Relaxed structures: Pm-3m CoGa(110) on F-43m BP(110)

4 cells of CoGa(110) on 3 of BP(110), with [001] along [1-1-2]; the film is strained by −2.2% and −2.2% in the plane and +1.8% along its normal. The learned potential PET-MAD placed the film on the substrate, for up to three pairs of terminations. DFT then relaxed up to 6 Å on each side of the interface, with the rest of the substrate held and the rest of the film rigid, and the same atoms of each slab alone.

The interface (42 B, 24 Co, 24 Ga and 42 P atoms), relaxed in r2SCAN+rVV10:
132
Lattice="3.201 4.527 0 -6.4021 4.527 0 0 0 48" pbc="T T F"
P 0 1.087 7.352
P -3.201 5.614 7.352
P 0 5.614 7.352
B -1.599 2.029 7.822
B -4.801 6.556 7.822
B -1.599 6.556 7.822
B 0 0.004 9.07
P -4.801 3.427 9.093
P -1.6 3.427 9.093
P 1.601 3.427 9.093
B -3.201 4.531 9.07
B 0 4.531 9.07
P 0.001 1.128 10.69
B -1.599 2.262 10.703
P -3.2 5.655 10.69
P 0.001 5.655 10.69
B -4.801 6.789 10.703
B -1.6 6.789 10.703
B 0 0 12.297
P -4.802 3.395 12.297
P -1.601 3.395 12.297
P 1.601 3.395 12.297
B -3.201 4.527 12.297
B 0 4.527 12.297
P 0 1.132 13.897
B -1.6 2.264 13.897
B 1.6 2.263 13.897
P -3.201 5.659 13.897
P 0 5.659 13.897
B -1.601 6.79 13.897
B 0 0 15.498
P -4.802 3.395 15.498
P -1.601 3.395 15.498
P 1.601 3.395 15.498
B -3.201 4.527 15.498
B 0 4.527 15.498
P 0 1.132 17.098
B -1.6 2.264 17.098
B 1.6 2.263 17.098
P -3.201 5.659 17.098
P 0 5.659 17.098
B -1.601 6.79 17.098
B 0 0 18.699
P -4.802 3.395 18.699
P -1.601 3.395 18.699
P 1.601 3.395 18.699
B -3.201 4.527 18.699
B 0 4.527 18.699
P 0 1.132 20.299
B -1.6 2.264 20.299
B 1.6 2.263 20.299
P -3.201 5.659 20.299
P 0 5.659 20.299
B -1.601 6.79 20.299
B 0 0 21.9
P -4.802 3.395 21.9
P -1.601 3.395 21.9
P 1.601 3.395 21.9
B -3.201 4.527 21.9
B 0 4.527 21.9
P -0.004 1.132 23.502
B -1.605 2.262 23.511
B 1.594 2.264 23.488
P -3.206 5.662 23.488
P -0.007 5.659 23.515
B -1.606 6.79 23.498
P -4.803 3.402 25.102
P -1.614 3.393 25.126
P 1.587 3.406 25.077
B -3.202 4.522 25.071
B -0.012 4.527 25.126
B 3.187 4.53 25.106
P -3.21 5.693 26.635
B -4.812 6.763 26.615
P -0.027 1.165 26.708
B -1.635 2.256 26.731
B -1.6 6.749 26.677
P -0.004 5.624 26.78
B -3.235 4.52 28.099
P 1.659 3.31 28.216
P -4.825 3.491 28.177
B 3.184 4.508 28.217
B 0.004 4.416 28.333
P -1.669 3.4 28.404
Co -5.457 4.524 30.141
Ga -1.319 6.811 30.236
Co -3.9 6.936 30.157
Ga 0.211 2.294 30.346
Ga -3.006 4.726 30.322
Ga 1.782 4.749 30.339
Co -2.1 2.478 30.385
Co -0.543 4.633 30.375
Co -3.836 3.532 32.318
Ga -4.629 5.78 32.289
Co -2.232 5.809 32.343
Ga -3.026 8.047 32.264
Co -0.616 1.254 32.434
Ga -1.409 3.539 32.387
Co 0.994 3.512 32.396
Ga 0.189 5.799 32.36
Co -2.235 2.406 34.401
Ga 0.181 2.402 34.406
Co -5.426 4.662 34.365
Ga -3.036 4.667 34.376
Co -0.633 4.675 34.393
Ga 1.776 4.656 34.404
Co -3.819 6.926 34.369
Ga -1.431 6.938 34.378
Co -0.628 1.272 36.407
Co -3.83 3.535 36.407
Ga -1.428 3.536 36.434
Co 0.972 3.535 36.407
Ga -4.63 5.799 36.434
Co -2.229 5.799 36.407
Ga 0.172 5.799 36.434
Ga -3.029 8.063 36.434
Co -2.229 2.403 38.417
Co -5.43 4.667 38.417
Co -0.629 4.667 38.417
Co -3.83 6.93 38.417
Ga 0.172 2.405 38.456
Ga -3.029 4.668 38.456
Ga 1.772 4.668 38.456
Ga -1.429 6.931 38.456
Co -0.626 1.273 40.367
Co -3.828 3.537 40.367
Co 0.974 3.537 40.367
Co -2.227 5.8 40.367
Ga -1.427 3.538 40.701
Ga -4.628 5.801 40.701
Ga 0.173 5.801 40.701
Ga -3.028 8.065 40.701

The strained slab of Pm-3m CoGa(110) alone (24 Co and 24 Ga atoms), relaxed in r2SCAN+rVV10:
48
Lattice="3.201 4.527 0 -6.4021 4.527 0 0 0 24" pbc="T T F"
Ga 0.147 2.425 6.709
Ga -3.054 4.688 6.709
Ga 1.747 4.688 6.709
Ga -1.454 6.952 6.709
Co -2.254 2.423 7.044
Co -5.455 4.687 7.044
Co -0.653 4.687 7.044
Co -3.854 6.95 7.044
Co -0.655 1.29 8.991
Co -3.857 3.554 8.991
Ga -1.456 3.555 8.956
Co 0.945 3.554 8.991
Ga -4.657 5.819 8.956
Co -2.256 5.817 8.991
Ga 0.145 5.819 8.956
Ga -3.056 8.082 8.956
Co -2.256 2.423 11.003
Ga 0.145 2.423 10.973
Co -5.457 4.686 11.003
Ga -3.056 4.687 10.973
Co -0.655 4.686 11.003
Ga 1.746 4.687 10.973
Co -3.857 6.95 11.003
Ga -1.455 6.95 10.973
Co -0.655 1.29 12.997
Co -3.856 3.554 12.997
Ga -1.455 3.554 13.023
Co 0.946 3.554 12.997
Ga -4.656 5.818 13.023
Co -2.255 5.817 12.997
Ga 0.146 5.818 13.023
Ga -3.055 8.082 13.023
Co -2.255 2.422 15.007
Ga 0.146 2.423 15.046
Co -5.457 4.685 15.007
Ga -3.055 4.687 15.046
Co -0.655 4.685 15.007
Ga 1.746 4.687 15.046
Co -3.856 6.949 15.007
Ga -1.455 6.95 15.046
Co -0.653 1.292 16.956
Co -3.854 3.555 16.956
Co 0.948 3.555 16.956
Co -2.253 5.819 16.956
Ga -1.453 3.556 17.291
Ga -4.654 5.82 17.291
Ga 0.147 5.82 17.291
Ga -3.054 8.083 17.291
